Relaxed surfaces of GeCo4 (R-3m)

Miller indices refer to the conventional cell with roughly a = 4.0 Å, c = 12.2 Å. A slab's termination, or an adsorbate's site, needn't be the most stable one. Unless it was free, the lattice is the bulk crystal's, which may come from another functional.

A (01-15) slab (16 Co and 4 Ge atoms, net moment 24.6 μB), relaxed in RPBE:
20
Lattice="4.038 0 0 2.019 7.165 0 0 0 20.3207" pbc="T T F"
Ge 4.036 4.26 6.881
Co 4.036 1.448 7.144
Co 2.017 0.064 7.177
Co 2.017 2.912 7.23
Co 2.017 5.751 7.206
Co 4.037 5.661 8.976
Ge 2.018 1.45 9.12
Co 4.037 0.029 9.179
Co 4.037 2.911 9.156
Co 2.018 4.414 9.244
Co 2.02 0.078 11.142
Co 2.02 2.858 11.077
Co 4.039 4.36 11.165
Ge 2.021 5.821 11.2
Co 4.039 1.61 11.345
Co 4.04 0.043 13.144
Co 2.021 1.521 13.115
Co 2.021 4.359 13.091
Co 4.04 5.824 13.177
Ge 4.04 3.011 13.439

A (01-15) slab with N added as an adsorbate (32 Co, 8 Ge and 1 N atoms, net moment 47.1 μB), relaxed in RPBE with the first 20 atoms held:
41
Lattice="2.019 7.165 0 -8.0761 0 0 0 0 20.3207" pbc="T T F"
Ge -4.04 4.26 5.631
Ge -0.002 4.26 5.631
Co -6.059 0.064 5.927
Co -2.021 0.064 5.927
Co -4.04 1.448 5.894
Co -0.002 1.448 5.894
Co -6.059 2.912 5.98
Co -2.021 2.912 5.98
Co -6.059 5.751 5.956
Co -2.021 5.751 5.956
Co -4.039 5.661 7.726
Co -0.001 5.661 7.726
Co -4.039 0.029 7.929
Co -0.001 0.029 7.929
Ge -6.059 1.45 7.87
Ge -2.021 1.45 7.87
Co -4.039 2.911 7.906
Co -0.001 2.911 7.906
Co -6.058 4.414 7.994
Co -2.02 4.414 7.994
Co -6.047 2.848 9.828
Co -2.03 2.863 9.798
Co -6.073 0.073 9.86
Co -2.01 0.087 9.908
Co 0.001 4.349 9.875
Co -4.04 4.364 9.915
Ge -6.063 5.83 9.971
Ge -2.019 5.859 9.963
Co -4.038 1.579 10.115
Co 0.002 1.599 10.105
Co -5.981 4.35 11.834
Co -2.049 4.374 11.812
Co -6.034 1.443 11.852
Co -1.995 1.758 11.939
Co -4.007 5.946 11.896
Co -3.846 0.004 11.971
Co -0.129 0.01 11.953
Co 0.025 5.515 12.037
Ge -4.048 2.998 12.179
Ge 0.066 2.998 12.171
N -1.993 0.068 12.51

A (01-15) slab with O added as an adsorbate (32 Co, 8 Ge and 1 O atoms, net moment 48.9 μB), relaxed in RPBE with the first 20 atoms held:
41
Lattice="2.019 7.165 0 -8.0761 0 0 0 0 20.3207" pbc="T T F"
Ge -4.04 4.26 5.631
Ge -0.002 4.26 5.631
Co -6.059 0.064 5.927
Co -2.021 0.064 5.927
Co -4.04 1.448 5.894
Co -0.002 1.448 5.894
Co -6.059 2.912 5.98
Co -2.021 2.912 5.98
Co -6.059 5.751 5.956
Co -2.021 5.751 5.956
Co -4.039 5.661 7.726
Co -0.001 5.661 7.726
Co -4.039 0.029 7.929
Co -0.001 0.029 7.929
Ge -6.059 1.45 7.87
Ge -2.021 1.45 7.87
Co -4.039 2.911 7.906
Co -0.001 2.911 7.906
Co -6.058 4.414 7.994
Co -2.02 4.414 7.994
Co -2.001 2.844 9.819
Co -6.053 2.865 9.812
Co -6.042 0.08 9.91
Co -2.019 0.072 9.893
Co -4.032 4.358 9.906
Co 0.01 4.378 9.908
Ge -1.998 5.816 9.948
Ge -6.053 5.839 9.959
Co -4.022 1.624 10.1
Co 0.012 1.596 10.109
Co -6.026 4.336 11.811
Co -2.018 4.338 11.818
Co -8.034 0.011 11.941
Co -4.114 0.039 11.884
Co -2.026 1.541 11.933
Co -6.063 1.559 11.853
Co -4.037 5.8 11.915
Co -0.033 5.758 12.056
Ge -4.025 3.01 12.2
Ge 0.008 3.08 12.153
O -1.475 0.073 13.034

A (01-15) slab with O added as an adsorbate (32 Co, 8 Ge and 1 O atoms, net moment 49.1 μB), relaxed in RPBE with the first 20 atoms held:
41
Lattice="2.019 7.165 0 -8.0761 0 0 0 0 20.3207" pbc="T T F"
Ge -4.04 4.26 5.631
Ge -0.002 4.26 5.631
Co -6.059 0.064 5.927
Co -2.021 0.064 5.927
Co -4.04 1.448 5.894
Co -0.002 1.448 5.894
Co -6.059 2.912 5.98
Co -2.021 2.912 5.98
Co -6.059 5.751 5.956
Co -2.021 5.751 5.956
Co -4.039 5.661 7.726
Co -0.001 5.661 7.726
Co -4.039 0.029 7.929
Co -0.001 0.029 7.929
Ge -6.059 1.45 7.87
Ge -2.021 1.45 7.87
Co -4.039 2.911 7.906
Co -0.001 2.911 7.906
Co -6.058 4.414 7.994
Co -2.02 4.414 7.994
Co -6.073 2.849 9.806
Co -2.041 2.876 9.834
Co -6.053 0.067 9.902
Co -2.063 0.062 9.905
Co -4.055 4.364 9.921
Co -0.007 4.366 9.94
Ge -2.04 5.801 9.936
Co -0.021 1.6 10.04
Ge -6.089 5.83 9.976
Co -4.049 1.607 10.108
Co -5.988 1.535 11.848
Co -6.07 4.289 11.824
Co -8.034 0.131 11.895
Co -2.031 1.545 11.85
Co -1.98 4.426 11.929
Co -4.159 5.804 11.935
Co -2.091 7.121 11.93
Co 0.124 5.882 12.018
Ge -0.004 2.931 12.159
Ge -3.989 3.04 12.185
O -1.398 5.821 13.104

A (01-15) slab (32 Co and 8 Ge atoms, net moment 49.5 μB), relaxed in RPBE with the first 20 atoms held:
40
Lattice="2.019 7.165 0 -8.0761 0 0 0 0 20.3207" pbc="T T F"
Ge -4.04 4.26 5.631
Ge -0.002 4.26 5.631
Co -6.059 0.064 5.927
Co -2.021 0.064 5.927
Co -4.04 1.448 5.894
Co -0.002 1.448 5.894
Co -6.059 2.912 5.98
Co -2.021 2.912 5.98
Co -6.059 5.751 5.956
Co -2.021 5.751 5.956
Co -4.039 5.661 7.726
Co -0.001 5.661 7.726
Co -4.039 0.029 7.929
Co -0.001 0.029 7.929
Ge -6.059 1.45 7.87
Ge -2.021 1.45 7.87
Co -4.039 2.911 7.906
Co -0.001 2.911 7.906
Co -6.058 4.414 7.994
Co -2.02 4.414 7.994
Co -6.055 2.86 9.829
Co -2.016 2.86 9.83
Co -6.054 0.08 9.897
Co -2.018 0.08 9.897
Co -4.036 4.359 9.914
Co 0.002 4.36 9.915
Ge -6.054 5.819 9.952
Ge -2.017 5.818 9.951
Co -4.036 1.613 10.097
Co 0.002 1.612 10.098
Co -6.058 4.357 11.842
Co -2.021 4.358 11.842
Co -4.042 0.043 11.893
Co -0.002 0.042 11.895
Co -6.06 1.525 11.866
Co -2.021 1.521 11.868
Co -4.041 5.823 11.926
Co -0.002 5.826 11.928
Ge -4.04 3.019 12.193
Ge -0.003 3.022 12.191
